Relaxed crystal structures

La3Mo4O16F (P-1), relaxed in r2SCAN+rVV10:
{"group": "P-1", "cell": {"a": 7.213, "b": 7.396, "c": 14.652, "alpha": 102.33, "beta": 101.33, "gamma": 100.04}, "sites": [["La", "2i", 0.1098, 0.1661, 0.2402], ["La", "2i", 0.2142, 0.7209, 0.377], ["La", "2i", 0.2772, 0.6565, 0.1048], ["Mo", "2i", 0.1613, 0.4293, 0.8305], ["Mo", "2i", 0.2306, 0.2599, 0.4908], ["Mo", "2i", 0.3078, 0.0919, 0.0137], ["Mo", "2i", 0.3994, 0.9248, 0.671], ["O", "2i", 0.0271, 0.7847, 0.2133], ["O", "2i", 0.0743, 0.2201, 0.5654], ["O", "2i", 0.0895, 0.5497, 0.9313], ["O", "2i", 0.1224, 0.5462, 0.7394], ["O", "2i", 0.1429, 0.9572, 0.9066], ["O", "2i", 0.1585, 0.4192, 0.4228], ["O", "2i", 0.1895, 0.9222, 0.7146], ["O", "2i", 0.2141, 0.0602, 0.392], ["O", "2i", 0.2355, 0.3062, 0.0394], ["O", "2i", 0.2625, 0.9992, 0.1147], ["O", "2i", 0.334, 0.8973, 0.5455], ["O", "2i", 0.398, 0.3935, 0.8611], ["O", "2i", 0.4325, 0.8501, 0.2756], ["O", "2i", 0.4497, 0.8263, 0.0004], ["O", "2i", 0.4672, 0.3429, 0.5612], ["O", "2i", 0.4807, 0.2498, 0.3012], ["F", "2i", 0.2347, 0.4853, 0.2311]]}

LaI2 (I4/mmm), relaxed in r2SCAN+rVV10:
{"group": "I4/mmm", "cell": {"a": 3.934, "c": 14.017}, "sites": [["La", "2a", 0, 0, 0], ["I", "4e", 0, 0, 0.3648]]}

LaAlTeO6 (P-31c), relaxed in r2SCAN+rVV10:
{"group": "P-31c", "cell": {"a": 5.059, "c": 10.437}, "sites": [["La", "2b", 0, 0, 0], ["Al", "2c", "1/3", "2/3", 0.25], ["Te", "2d", "2/3", "1/3", 0.25], ["O", "12i", 0.3754, -0.0021, 0.1474]]}

LaCrTeO6 (P-31c), relaxed in r2SCAN+rVV10:
{"group": "P-31c", "cell": {"a": 5.158, "c": 10.371}, "sites": [["La", "2b", 0, 0, 0], ["Cr", "2c", "1/3", "2/3", 0.25], ["Te", "2d", "2/3", "1/3", 0.25], ["O", "12i", 0.3756, 0.0078, 0.1457]]}

La3Nb3Mo7S23 (C2/m), relaxed in r2SCAN+rVV10:
{"group": "C2/m", "cell": {"a": 5.623, "b": 16.313, "c": 30.171, "beta": 93.39}, "sites": [["La", "4i", 0.2824, 0, 0.0631], ["La", "8j", 0.2629, 0.3325, 0.0628], ["S", "4i", 0.7682, 0, 0.0372], ["S", "8j", 0.7581, 0.3336, 0.0369], ["S", "4i", 0.0457, 0, 0.1428], ["S", "8j", 0.053, 0.2028, 0.1428], ["S", "8j", 0.0535, 0.4011, 0.1417], ["Nb", "4i", 0.7349, 0, 0.1957], ["Mo", "8j", 0.735, 0.1997, 0.1938], ["Nb", "8j", 0.7366, 0.3983, 0.1949], ["S", "4i", 0.0886, 0, 0.2474], ["S", "8j", 0.0814, 0.2028, 0.2454], ["S", "8j", 0.0884, 0.3973, 0.2466], ["S", "4i", 0.7844, 0, 0.3472], ["S", "8j", 0.7844, 0.2, 0.3472], ["S", "8j", 0.7843, 0.4, 0.3472], ["Mo", "4i", 0.134, 0, 0.3979], ["Mo", "8j", 0.1341, 0.2, 0.3979], ["Mo", "8j", 0.134, 0.4, 0.3979], ["S", "4i", 0.8165, 0, 0.4487], ["S", "8j", 0.8166, 0.2, 0.4487], ["S", "8j", 0.8166, 0.4, 0.4487]]}

Na3La3Mo20S46 (P1), relaxed in r2SCAN+rVV10:
{"group": "P1", "cell": {"a": 5.529, "b": 6.285, "c": 40.051, "alpha": 90.55, "beta": 89.62, "gamma": 89.99}, "sites": [["La", "1a", 0.01, 0.04, 0.073], ["Na", "1a", 0.5085, 0.5135, 0.0624], ["S", "1a", 0.5118, 0.989, 0.0652], ["S", "1a", 0.0073, 0.4855, 0.0717], ["La", "1a", 0.5141, -0.0072, 0.9938], ["Na", "1a", 0.0124, 0.496, 0.9979], ["S", "1a", 0.0138, 0.0055, 0.0024], ["S", "1a", 0.5127, 0.5014, 0.99], ["La", "1a", 0.5186, 0.5013, 0.9206], ["Na", "1a", 0.0189, 0.0015, 0.9252], ["S", "1a", 0.5193, 0.9806, 0.9237], ["S", "1a", 0.0159, 0.4748, 0.9219], ["S", "1a", 0.2726, 0.9444, 0.1461], ["S", "1a", 0.2753, 0.4459, 0.146], ["S", "1a", 0.775, 0.1948, 0.146], ["S", "1a", 0.7745, 0.6966, 0.1458], ["Mo", "1a", 0.605, 0.9473, 0.185], ["Mo", "1a", 0.6055, 0.4489, 0.1849], ["Mo", "1a", 0.1058, 0.1987, 0.185], ["Mo", "1a", 0.1041, 0.6967, 0.1849], ["S", "1a", 0.2701, 0.9498, 0.2238], ["S", "1a", 0.2717, 0.4504, 0.2239], ["S", "1a", 0.7708, 0.2006, 0.2238], ["S", "1a", 0.7705, 0.7002, 0.2239], ["S", "1a", 0.5977, 0.955, 0.3015], ["S", "1a", 0.5977, 0.455, 0.3015], ["S", "1a", 0.0977, 0.205, 0.3015], ["S", "1a", 0.0977, 0.705, 0.3015], ["Mo", "1a", 0.2633, 0.9574, 0.3404], ["Mo", "1a", 0.2633, 0.4574, 0.3404], ["Mo", "1a", 0.7633, 0.2074, 0.3404], ["Mo", "1a", 0.7633, 0.7074, 0.3404], ["S", "1a", 0.594, 0.9598, 0.3793], ["S", "1a", 0.594, 0.4598, 0.3793], ["S", "1a", 0.094, 0.2098, 0.3793], ["S", "1a", 0.094, 0.7098, 0.3793], ["S", "1a", 0.2594, 0.9644, 0.4568], ["S", "1a", 0.2594, 0.4644, 0.4568], ["S", "1a", 0.7594, 0.2144, 0.4568], ["S", "1a", 0.7594, 0.7144, 0.4568], ["Mo", "1a", 0.5901, 0.9668, 0.4957], ["Mo", "1a", 0.5901, 0.4668, 0.4957], ["Mo", "1a", 0.0901, 0.2168, 0.4957], ["Mo", "1a", 0.0901, 0.7168, 0.4957], ["S", "1a", 0.2557, 0.9692, 0.5346], ["S", "1a", 0.2557, 0.4692, 0.5346], ["S", "1a", 0.7557, 0.2192, 0.5346], ["S", "1a", 0.7557, 0.7192, 0.5346], ["S", "1a", 0.5826, 0.9739, 0.6122], ["S", "1a", 0.5826, 0.4739, 0.6122], ["S", "1a", 0.0826, 0.2239, 0.6122], ["S", "1a", 0.0826, 0.7239, 0.6122], ["Mo", "1a", 0.2482, 0.9763, 0.6511], ["Mo", "1a", 0.2482, 0.4763, 0.6511], ["Mo", "1a", 0.7482, 0.2263, 0.6511], ["Mo", "1a", 0.7482, 0.7263, 0.6511], ["S", "1a", 0.5788, 0.9786, 0.69], ["S", "1a", 0.5789, 0.4786, 0.69], ["S", "1a", 0.0789, 0.2286, 0.69], ["S", "1a", 0.0789, 0.7287, 0.69], ["S", "1a", 0.2441, 0.9835, 0.7677], ["S", "1a", 0.244, 0.4834, 0.7676], ["S", "1a", 0.7452, 0.2322, 0.7676], ["S", "1a", 0.7452, 0.7344, 0.7676], ["Mo", "1a", 0.5739, 0.9857, 0.8067], ["Mo", "1a", 0.5763, 0.4856, 0.8061], ["Mo", "1a", 0.0752, 0.2358, 0.8067], ["Mo", "1a", 0.0754, 0.7359, 0.8066], ["S", "1a", 0.2394, 0.9883, 0.8457], ["S", "1a", 0.244, 0.4883, 0.8452], ["S", "1a", 0.7397, 0.2384, 0.8456], ["S", "1a", 0.74, 0.7375, 0.8455]]}

Na3La3Mo20S46 (Pm), relaxed in r2SCAN+rVV10:
{"group": "Pm", "cell": {"a": 5.522, "b": 39.904, "c": 6.296, "beta": 89.99}, "sites": [["La", "1a", 0.5, 0, 0.965], ["Na", "1a", -0.0018, 0, 0.4711], ["S", "1a", 0.0001, 0, 0.9914], ["S", "1a", 0.498, 0, 0.4766], ["La", "2c", 0.4994, 0.0733, 0.4572], ["Na", "2c", 0.0009, 0.0695, -0.0271], ["S", "2c", 0.5014, 0.0715, 1.0016], ["S", "2c", -0.0031, 0.0728, 0.5027], ["S", "2c", 0.2291, 0.1489, -0.0133], ["S", "2c", 0.2342, 0.1492, 0.4867], ["S", "2c", 0.7293, 0.149, 0.2376], ["S", "2c", 0.7291, 0.1489, 0.7371], ["Mo", "2c", 0.5617, 0.188, -0.0129], ["Mo", "2c", 0.5645, 0.1886, 0.4873], ["Mo", "2c", 0.0632, 0.188, 0.2366], ["Mo", "2c", 0.0629, 0.188, 0.7371], ["S", "2c", 0.2298, 0.2271, -0.0132], ["S", "2c", 0.2299, 0.2272, 0.4869], ["S", "2c", 0.7312, 0.2272, 0.236], ["S", "2c", 0.7312, 0.2272, 0.7382], ["S", "2c", 0.5616, 0.3051, -0.013], ["S", "2c", 0.5616, 0.305, 0.487], ["S", "2c", 0.0617, 0.3051, 0.2369], ["S", "2c", 0.0617, 0.3051, 0.737], ["Mo", "2c", 0.229, 0.3441, -0.0131], ["Mo", "2c", 0.229, 0.3441, 0.4869], ["Mo", "2c", 0.729, 0.3441, 0.2369], ["Mo", "2c", 0.729, 0.3441, 0.7369], ["S", "2c", 0.5617, 0.3831, -0.013], ["S", "2c", 0.5617, 0.3831, 0.4869], ["S", "2c", 0.0616, 0.3831, 0.237], ["S", "2c", 0.0616, 0.3831, 0.7369], ["S", "2c", 0.2305, 0.461, -0.0131], ["S", "2c", 0.2305, 0.461, 0.4869], ["S", "2c", 0.7305, 0.461, 0.2369], ["S", "2c", 0.7305, 0.461, 0.7369], ["Mo", "1b", 0.5631, 0.5, -0.0131], ["Mo", "1b", 0.5631, 0.5, 0.4869], ["Mo", "1b", 0.0631, 0.5, 0.2369], ["Mo", "1b", 0.0631, 0.5, 0.7369]]}
